Relaxed surfaces of Ba2PdHO2 (Immm)

Miller indices refer to the conventional cell with roughly a = 3.9 Å, b = 3.7 Å, c = 13.6 Å. A slab's termination, or an adsorbate's site, needn't be the most stable one. Unless it was free, the lattice is the bulk crystal's, which may come from another functional.

A (001) slab with Ba2O2 beyond the crystal's formula (4 Ba, 1 H, 4 O and 1 Pd atoms), relaxed in r2SCAN+rVV10:
10
Lattice="3.8468 0 0 0 3.9051 0 0 0 25.3138" pbc="T T F"
Ba 0 0 7.955
O 1.923 1.953 8.118
O 0 0 10.52
Ba 1.923 1.953 10.708
Pd 0 0 12.657
H 1.923 0 12.657
Ba 1.923 1.953 14.605
O 0 0 14.794
O 1.923 1.953 17.196
Ba 0 0 17.358

A (001) slab (4 Ba, 2 H, 4 O and 2 Pd atoms), relaxed in r2SCAN+rVV10:
12
Lattice="3.8468 0 0 0 3.9051 0 0 0 26.7812" pbc="T T F"
O 0 0 7.912
Ba 1.923 1.953 7.995
Pd 0 0 10.016
H 1.923 0 9.998
Ba 1.923 1.953 12
O 0 0 12.148
O 1.923 1.953 14.633
Ba 0 0 14.781
H 0 1.953 16.783
Pd 1.923 1.953 16.765
Ba 0 0 18.786
O 1.923 1.953 18.87
